Relaxed structures from a DFT study of Ta on Al's site at the 1/2⟨110⟩ 60° dislocation in Al (Fm-3m)

They can include metastable forms and reference structures, such as a clean host or a free molecule. Learned potentials proposed many of the starting structures, and made any amorphous part.

The defect in the dipole's cell (Al629Ta), relaxed in PBEsol with the first 423 atoms held:
630
Lattice="43.3893 0 -0.7098 1.2841 27.7781 0.7352 0 0 8.5178" pbc="T T T"
Al 25.912 0.876 -0.267
Al 20.826 1.059 -0.305
Al 42.283 10.453 -0.291
Al 39.009 12.646 -0.262
Al 30.989 0.85 -0.162
Al 27.617 3.15 -0.191
Al 22.583 3.271 -0.233
Al 24.313 5.518 -0.17
Al 40.767 8.048 -0.192
Al 37.442 10.248 -0.186
Al 36.067 0.99 -0.058
Al 32.639 3.179 -0.118
Al 37.671 3.33 -0.068
Al 29.294 5.449 -0.14
Al 34.268 5.519 -0.109
Al 39.254 5.678 -0.104
Al 35.867 7.873 -0.133
Al 41.154 1.187 -0.003
Al 42.734 3.523 -0.03
Al 2.209 8.272 0.344
Al 3.698 10.674 0.251
Al 0.896 5.864 0.652
Al 35.736 26.431 0.666
Al 2.873 1.386 0.794
Al 4.491 3.717 0.83
Al 39.265 24.295 0.781
Al 44.328 24.488 0.819
Al 40.845 26.63 0.753
Al 41.233 19.77 0.943
Al 42.745 22.14 0.854
Al 8.019 1.49 0.991
Al 42.991 15.171 1.014
Al 39.718 17.365 1.043
Al 23.372 0.953 1.127
Al 18.273 1.177 1.109
Al 13.153 1.408 1.09
Al 9.747 3.768 1.118
Al 6.125 5.994 1.135
Al 41.42 12.756 1.096
Al 28.449 0.841 1.194
Al 25.104 3.194 1.203
Al 20.053 3.373 1.179
Al 14.944 3.61 1.175
Al 21.814 5.596 1.242
Al 43.195 8.152 1.166
Al 39.868 10.345 1.187
Al 33.527 0.907 1.316
Al 30.129 3.143 1.265
Al 35.153 3.246 1.332
Al 26.805 5.466 1.262
Al 31.78 5.468 1.298
Al 36.758 5.592 1.316
Al 16.768 5.804 1.251
Al 41.759 5.77 1.322
Al 11.492 6.012 1.274
Al 18.676 8.045 1.302
Al 38.322 7.954 1.264
Al 13.914 8.303 1.338
Al 38.609 1.086 1.392
Al 40.196 3.424 1.367
Al 9.278 8.399 1.398
Al 15.6 10.571 1.396
Al 10.841 10.766 1.463
Al 12.485 13.056 1.479
Al 14.131 15.335 1.505
Al 9.285 15.421 1.545
Al 15.8 17.611 1.541
Al 2.543 26.828 1.519
Al 4.59 8.361 1.597
Al 6.091 10.733 1.584
Al 7.673 13.087 1.55
Al 4.438 15.35 1.617
Al 1.169 17.57 1.647
Al 6.042 17.709 1.586
Al 10.927 17.733 1.557
Al 2.744 19.945 1.594
Al 12.593 20.028 1.586
Al 7.667 20.05 1.58
Al 4.342 22.299 1.57
Al 14.298 22.302 1.631
Al 9.317 22.37 1.6
Al 5.97 24.639 1.578
Al 7.621 26.969 1.622
Al 2.851 12.971 1.67
Al 16.026 24.549 1.694
Al 10.992 24.67 1.651
Al 12.698 26.944 1.728
Al 1.298 10.569 1.763
Al 17.784 26.762 1.766
Al 1.9 3.621 2.147
Al 38.295 26.529 2.14
Al 0.314 1.288 2.159
Al 3.465 5.945 2.217
Al 36.709 24.197 2.152
Al 41.802 24.394 2.223
Al 43.389 26.731 2.198
Al 5.437 1.463 2.298
Al 43.678 19.864 2.326
Al 40.24 22.048 2.268
Al 7.12 3.751 2.441
Al 43.83 12.869 2.449
Al 42.132 17.473 2.403
Al 20.826 1.059 2.534
Al 15.714 1.298 2.523
Al 10.59 1.477 2.476
Al 42.283 10.453 2.548
Al 40.58 15.061 2.495
Al 25.912 0.876 2.572
Al 27.617 3.15 2.649
Al 22.583 3.271 2.606
Al 17.508 3.488 2.596
Al 12.357 3.721 2.583
Al 40.767 8.048 2.648
Al 39.009 12.646 2.577
Al 30.989 0.85 2.677
Al 32.639 3.179 2.722
Al 29.294 5.449 2.7
Al 24.312 5.518 2.669
Al 34.268 5.519 2.73
Al 19.304 5.694 2.663
Al 39.254 5.678 2.736
Al 14.176 5.92 2.684
Al 8.78 6.023 2.666
Al 35.867 7.873 2.706
Al 16.274 8.166 2.736
Al 37.442 10.248 2.653
Al 36.067 0.99 2.781
Al 41.154 1.187 2.837
Al 37.671 3.33 2.771
Al 42.734 3.523 2.809
Al 11.592 8.408 2.785
Al 17.988 10.436 2.791
Al 13.221 10.698 2.846
Al 6.946 8.365 2.88
Al 8.466 10.761 2.934
Al 14.886 12.964 2.875
Al 10.078 13.096 2.929
Al 16.541 15.235 2.907
Al 11.711 15.399 2.942
Al 5.264 13.044 3.023
Al 6.861 15.402 2.995
Al 3.602 17.651 3.031
Al 8.484 17.739 2.988
Al 13.367 17.689 2.969
Al 5.204 20.01 3.003
Al 15.051 19.967 3.008
Al 10.131 20.057 3.002
Al 1.852 22.226 2.984
Al 6.83 22.35 3.002
Al 11.806 22.353 3.037
Al 3.457 24.572 2.968
Al 8.481 24.676 3.034
Al 5.082 26.911 2.983
Al 3.698 10.674 3.091
Al 2.017 15.271 3.087
Al 16.796 22.224 3.058
Al 18.557 24.448 3.121
Al 13.506 24.626 3.097
Al 10.161 26.978 3.105
Al 2.209 8.272 3.184
Al 20.337 26.644 3.191
Al 15.237 26.868 3.173
Al 0.896 5.864 3.491
Al 35.736 26.431 3.505
Al 2.873 1.386 3.633
Al 39.265 24.295 3.62
Al 40.845 26.63 3.592
Al 4.491 3.717 3.669
Al 42.745 22.14 3.694
Al 44.328 24.488 3.658
Al 8.019 1.49 3.83
Al 41.233 19.77 3.782
Al 18.273 1.177 3.948
Al 13.153 1.408 3.929
Al 41.42 12.756 3.935
Al 42.991 15.171 3.853
Al 39.718 17.365 3.882
Al 28.449 0.841 4.033
Al 23.372 0.953 3.966
Al 25.104 3.194 4.042
Al 20.053 3.373 4.018
Al 14.944 3.61 4.014
Al 9.747 3.768 3.958
Al 6.125 5.994 3.974
Al 43.195 8.152 4.005
Al 39.868 10.345 4.027
Al 30.129 3.143 4.105
Al 26.805 5.466 4.102
Al 31.78 5.468 4.137
Al 21.814 5.596 4.082
Al 16.768 5.804 4.09
Al 11.492 6.012 4.114
Al 18.676 8.045 4.142
Al 38.322 7.954 4.104
Al 33.527 0.907 4.155
Al 38.609 1.086 4.231
Al 35.153 3.246 4.171
Al 40.196 3.424 4.206
Al 36.758 5.592 4.155
Al 41.759 5.77 4.161
Al 13.914 8.303 4.177
Al 9.278 8.399 4.238
Al 15.6 10.571 4.235
Al 10.841 10.766 4.302
Al 12.485 13.056 4.318
Al 14.131 15.335 4.344
Al 4.59 8.361 4.436
Al 6.091 10.733 4.423
Al 7.673 13.087 4.389
Al 9.285 15.421 4.384
Al 15.8 17.611 4.38
Al 6.042 17.709 4.425
Al 10.927 17.733 4.397
Al 2.744 19.945 4.433
Al 12.593 20.028 4.425
Al 7.667 20.05 4.419
Al 4.342 22.299 4.409
Al 9.317 22.37 4.44
Al 5.97 24.639 4.417
Al 2.543 26.828 4.358
Al 2.851 12.971 4.509
Al 4.438 15.35 4.456
Al 1.169 17.57 4.487
Al 14.298 22.302 4.47
Al 16.026 24.549 4.533
Al 10.992 24.67 4.49
Al 7.621 26.969 4.461
Al 1.298 10.569 4.602
Al 17.784 26.762 4.605
Al 12.698 26.944 4.567
Al 0.314 1.288 4.998
Al 1.9 3.621 4.986
Al 36.709 24.197 4.991
Al 38.295 26.529 4.98
Al 43.389 26.731 5.037
Al 5.437 1.463 5.137
Al 3.465 5.945 5.056
Al 40.24 22.048 5.107
Al 41.802 24.394 5.062
Al 42.132 17.473 5.243
Al 43.678 19.864 5.165
Al 10.59 1.477 5.316
Al 7.12 3.751 5.281
Al 43.83 12.869 5.289
Al 40.58 15.061 5.334
Al 25.912 0.876 5.411
Al 20.826 1.059 5.374
Al 15.714 1.298 5.362
Al 22.583 3.271 5.445
Al 17.508 3.488 5.436
Al 12.357 3.721 5.422
Al 42.283 10.453 5.387
Al 39.009 12.646 5.417
Al 30.989 0.85 5.516
Al 27.617 3.15 5.488
Al 29.294 5.449 5.539
Al 24.312 5.518 5.508
Al 19.304 5.694 5.502
Al 14.176 5.92 5.523
Al 8.78 6.023 5.506
Al 35.867 7.873 5.545
Al 40.767 8.048 5.487
Al 37.442 10.248 5.493
Al 36.067 0.99 5.62
Al 32.639 3.179 5.561
Al 37.671 3.33 5.61
Al 42.734 3.523 5.648
Al 34.268 5.519 5.57
Al 39.254 5.678 5.575
Al 16.274 8.166 5.576
Al 11.592 8.408 5.624
Al 17.988 10.436 5.63
Al 41.154 1.187 5.676
Al 6.946 8.365 5.72
Al 13.221 10.698 5.685
Al 14.886 12.964 5.714
Al 16.541 15.235 5.746
Al 8.466 10.761 5.773
Al 10.078 13.096 5.768
Al 6.861 15.402 5.835
Al 11.711 15.399 5.781
Al 8.484 17.739 5.827
Al 13.367 17.689 5.809
Al 5.204 20.01 5.842
Al 15.051 19.967 5.847
Al 10.131 20.057 5.841
Al 1.852 22.226 5.823
Al 6.83 22.35 5.841
Al 3.457 24.572 5.807
Al 5.082 26.911 5.823
Al 3.698 10.674 5.93
Al 5.264 13.044 5.863
Al 2.017 15.271 5.926
Al 3.602 17.651 5.871
Al 16.796 22.224 5.897
Al 11.806 22.353 5.877
Al 13.506 24.626 5.936
Al 8.481 24.676 5.873
Al 10.161 26.978 5.945
Al 2.209 8.272 6.023
Al 18.557 24.448 5.96
Al 20.337 26.644 6.031
Al 15.237 26.868 6.012
Al 0.896 5.864 6.33
Al 35.736 26.431 6.344
Al 40.845 26.63 6.432
Al 2.873 1.386 6.472
Al 4.491 3.717 6.508
Al 42.745 22.14 6.533
Al 39.265 24.295 6.459
Al 44.328 24.488 6.497
Al 41.233 19.77 6.622
Al 8.019 1.49 6.669
Al 42.991 15.171 6.692
Al 39.718 17.365 6.722
Al 23.372 0.953 6.806
Al 18.273 1.177 6.787
Al 13.153 1.408 6.769
Al 9.747 3.768 6.797
Al 6.125 5.994 6.814
Al 43.195 8.152 6.845
Al 41.42 12.756 6.775
Al 28.449 0.841 6.873
Al 30.129 3.143 6.944
Al 25.104 3.194 6.882
Al 20.053 3.373 6.858
Al 14.944 3.61 6.853
Al 26.805 5.466 6.941
Al 21.814 5.596 6.921
Al 16.768 5.804 6.929
Al 38.322 7.954 6.943
Al 39.868 10.345 6.866
Al 33.527 0.907 6.995
Al 35.153 3.246 7.01
Al 40.196 3.424 7.046
Al 31.78 5.468 6.976
Al 36.758 5.592 6.995
Al 41.759 5.77 7
Al 11.493 6.012 6.953
Al 18.676 8.045 6.981
Al 13.914 8.303 7.016
Al 38.609 1.086 7.071
Al 9.278 8.399 7.077
Al 15.6 10.571 7.074
Al 10.841 10.766 7.142
Al 7.673 13.087 7.228
Al 12.485 13.056 7.157
Al 14.131 15.335 7.183
Al 9.285 15.421 7.223
Al 15.8 17.611 7.219
Al 10.927 17.733 7.236
Al 4.342 22.299 7.248
Al 2.543 26.828 7.197
Al 4.59 8.361 7.275
Al 6.091 10.733 7.262
Al 2.851 12.971 7.348
Al 4.438 15.35 7.295
Al 1.169 17.57 7.326
Al 6.042 17.709 7.265
Al 2.744 19.945 7.273
Al 12.593 20.028 7.264
Al 7.667 20.05 7.258
Al 14.298 22.302 7.31
Al 9.317 22.37 7.279
Al 5.97 24.639 7.256
Al 10.992 24.67 7.33
Al 7.621 26.969 7.301
Al 1.298 10.569 7.442
Al 16.026 24.549 7.372
Al 17.784 26.762 7.445
Al 12.698 26.944 7.406
Al 0.314 1.288 7.838
Al 1.9 3.621 7.826
Al 36.709 24.197 7.831
Al 38.295 26.529 7.819
Al 3.465 5.945 7.895
Al 40.24 22.048 7.947
Al 41.802 24.394 7.901
Al 43.389 26.731 7.876
Al 5.437 1.463 7.977
Al 43.678 19.864 8.005
Al 7.12 3.751 8.12
Al 43.83 12.869 8.128
Al 42.132 17.473 8.082
Al 15.714 1.298 8.202
Al 10.59 1.477 8.155
Al 40.58 15.061 8.174
Al 17.508 3.488 8.275
Al 12.357 3.721 8.262
Al 19.304 5.694 8.341
Al 8.78 6.023 8.345
Al 14.176 5.92 8.362
Al 16.274 8.166 8.415
Al 11.592 8.408 8.464
Al 17.988 10.436 8.47
Al 13.221 10.698 8.524
Al 6.946 8.365 8.559
Al 8.466 10.761 8.613
Al 14.886 12.964 8.553
Al 10.078 13.096 8.607
Al 16.541 15.235 8.586
Al 11.711 15.399 8.621
Al 13.367 17.689 8.648
Al 3.457 24.572 8.647
Al 5.264 13.044 8.702
Al 6.861 15.402 8.674
Al 3.602 17.651 8.71
Al 8.484 17.739 8.667
Al 5.204 20.01 8.681
Al 15.051 19.967 8.687
Al 10.131 20.057 8.68
Al 1.852 22.226 8.663
Al 16.796 22.224 8.737
Al 6.83 22.35 8.681
Al 11.806 22.353 8.716
Al 8.481 24.676 8.713
Al 5.082 26.911 8.662
Al 2.017 15.271 8.766
Al 18.557 24.448 8.8
Al 13.506 24.626 8.776
Al 10.161 26.978 8.784
Al 20.337 26.644 8.87
Al 15.237 26.868 8.852
Al 34.194 12.45 -0.155
Al 26.023 7.794 -0.125
Al 30.944 7.767 -0.118
Al 21.11 7.943 -0.125
Al 27.688 10.114 -0.095
Al 32.572 10.103 -0.122
Al 22.815 10.216 -0.078
Al 29.339 12.421 -0.082
Al 30.987 14.695 -0.09
Al 24.488 12.495 -0.044
Al 26.151 14.813 -0.02
Al 29.373 19.373 0.056
Al 27.029 21.79 0.189
Al 32.457 21.817 0.301
Al 28.83 24.024 0.333
Al 23.648 24.226 0.282
Al 25.456 26.412 0.371
Al 30.577 26.322 0.465
Al 34.112 24.094 0.631
Al 37.708 21.954 0.807
Al 38.174 14.947 1.143
Al 36.405 19.543 1.124
Al 36.601 12.541 1.217
Al 34.92 17.137 1.218
Al 28.479 7.765 1.296
Al 33.406 7.806 1.299
Al 23.563 7.857 1.292
Al 25.252 10.138 1.329
Al 30.124 10.083 1.313
Al 35.012 10.16 1.272
Al 31.771 12.4 1.309
Al 33.374 14.75 1.284
Al 20.393 10.321 1.355
Al 26.907 12.455 1.359
Al 22.074 12.595 1.389
Al 17.279 12.84 1.432
Al 28.546 14.753 1.359
Al 23.746 14.872 1.424
Al 30.172 17.039 1.364
Al 25.415 17.132 1.43
Al 31.683 19.444 1.42
Al 18.945 15.116 1.466
Al 20.636 17.391 1.508
Al 27.044 19.383 1.488
Al 22.334 19.675 1.571
Al 17.503 19.879 1.587
Al 29.784 21.774 1.606
Al 24.383 21.926 1.63
Al 19.297 22.128 1.638
Al 26.237 24.098 1.715
Al 21.092 24.339 1.704
Al 31.463 24.059 1.844
Al 28.014 26.341 1.82
Al 22.895 26.528 1.778
Al 33.162 26.348 2.001
Al 35.134 21.87 2.08
Al 38.809 19.667 2.427
Al 37.321 17.247 2.541
Al 35.769 14.842 2.638
Al 26.019 7.792 2.714
Al 30.942 7.77 2.72
Al 21.11 7.941 2.715
Al 27.687 10.089 2.74
Al 32.567 10.104 2.719
Al 34.183 12.456 2.687
Al 32.53 17.072 2.723
Al 34.032 19.446 2.712
Al 22.812 10.21 2.757
Al 29.331 12.401 2.754
Al 24.475 12.476 2.793
Al 19.673 12.714 2.831
Al 26.121 14.746 2.83
Al 30.939 14.727 2.755
Al 27.791 17.041 2.8
Al 21.338 14.993 2.864
Al 23.028 17.267 2.906
Al 18.223 17.508 2.947
Al 29.37 19.431 2.922
Al 24.733 19.519 2.944
Al 19.938 19.776 2.999
Al 27.069 21.79 3.031
Al 32.47 21.822 3.136
Al 21.827 22.024 3.052
Al 23.657 24.22 3.126
Al 28.838 24.046 3.17
Al 25.455 26.416 3.209
Al 30.581 26.324 3.304
Al 34.113 24.096 3.472
Al 37.71 21.957 3.645
Al 38.177 14.948 3.983
Al 36.411 19.546 3.964
Al 28.478 7.766 4.139
Al 33.407 7.804 4.137
Al 23.562 7.856 4.132
Al 35.008 10.163 4.11
Al 31.752 12.414 4.147
Al 36.597 12.543 4.054
Al 33.352 14.765 4.119
Al 34.925 17.136 4.056
Al 25.246 10.13 4.171
Al 30.126 10.082 4.152
Al 20.393 10.318 4.194
Al 26.899 12.407 4.199
Al 22.069 12.589 4.234
Al 28.518 14.742 4.22
Al 30.134 17.07 4.219
Al 17.283 12.838 4.272
Al 23.717 14.85 4.261
Al 18.943 15.115 4.308
Al 25.426 17.099 4.278
Al 20.633 17.39 4.347
Al 27.054 19.368 4.338
Al 31.705 19.452 4.259
Al 22.357 19.662 4.402
Al 17.499 19.88 4.425
Al 29.811 21.799 4.449
Al 24.419 21.903 4.456
Al 19.3 22.126 4.477
Al 21.097 24.338 4.541
Al 26.241 24.103 4.554
Al 22.892 26.531 4.617
Al 31.475 24.063 4.684
Al 28.018 26.342 4.66
Al 33.168 26.353 4.842
Al 35.139 21.872 4.922
Al 38.808 19.665 5.268
Al 37.32 17.245 5.381
Al 34.18 12.459 5.524
Al 35.768 14.842 5.473
Al 26.02 7.791 5.555
Al 30.941 7.768 5.561
Al 21.111 7.942 5.554
Al 27.687 10.086 5.587
Al 32.568 10.103 5.554
Al 22.812 10.212 5.603
Al 29.332 12.399 5.595
Al 24.475 12.476 5.634
Al 26.118 14.745 5.645
Al 30.934 14.734 5.602
Al 32.532 17.07 5.551
Al 34.037 19.449 5.555
Al 19.674 12.714 5.674
Al 21.341 14.993 5.71
Al 27.775 17.052 5.712
Al 23.031 17.267 5.741
Al 29.365 19.422 5.716
Al 18.222 17.509 5.787
Al 24.725 19.53 5.801
Al 19.94 19.776 5.833
Al 27.07 21.79 5.862
Al 21.821 22.029 5.885
Al 32.452 21.809 5.98
Al 28.838 24.038 6.014
Al 23.655 24.222 5.957
Al 30.582 26.325 6.145
Al 25.455 26.417 6.051
Al 34.107 24.093 6.311
Al 37.711 21.954 6.487
Al 38.174 14.948 6.821
Al 36.41 19.543 6.805
Al 35.011 10.16 6.948
Al 36.6 12.542 6.894
Al 34.923 17.136 6.894
Al 28.48 7.763 6.98
Al 33.406 7.805 6.977
Al 23.565 7.857 6.971
Al 25.252 10.136 7.015
Al 30.125 10.08 6.994
Al 20.393 10.32 7.033
Al 31.769 12.399 6.982
Al 26.907 12.452 7.039
Al 33.371 14.754 6.951
Al 22.074 12.596 7.077
Al 17.279 12.839 7.112
Al 28.541 14.757 7.075
Al 23.747 14.87 7.1
Al 18.945 15.117 7.149
Al 30.161 17.048 7.063
Al 25.409 17.146 7.138
Al 31.683 19.434 7.098
Al 20.637 17.39 7.185
Al 27.032 19.405 7.199
Al 22.334 19.681 7.239
Al 17.503 19.879 7.265
Al 29.758 21.755 7.297
Al 24.383 21.926 7.29
Al 19.296 22.13 7.315
Al 26.241 24.093 7.39
Al 21.091 24.341 7.38
Al 31.455 24.05 7.52
Al 28.016 26.336 7.501
Al 22.893 26.528 7.456
Al 33.16 26.345 7.681
Al 35.132 21.869 7.759
Al 38.809 19.667 8.108
Al 37.319 17.247 8.219
Al 35.771 14.838 8.313
Al 32.541 17.054 8.395
Al 34.025 19.447 8.389
Al 19.675 12.717 8.511
Al 21.353 14.998 8.546
Ta 27.802 17.083 8.512
Al 23.027 17.287 8.583
Al 18.224 17.508 8.626
Al 24.684 19.575 8.646
Al 19.935 19.781 8.675
Al 21.814 22.032 8.73
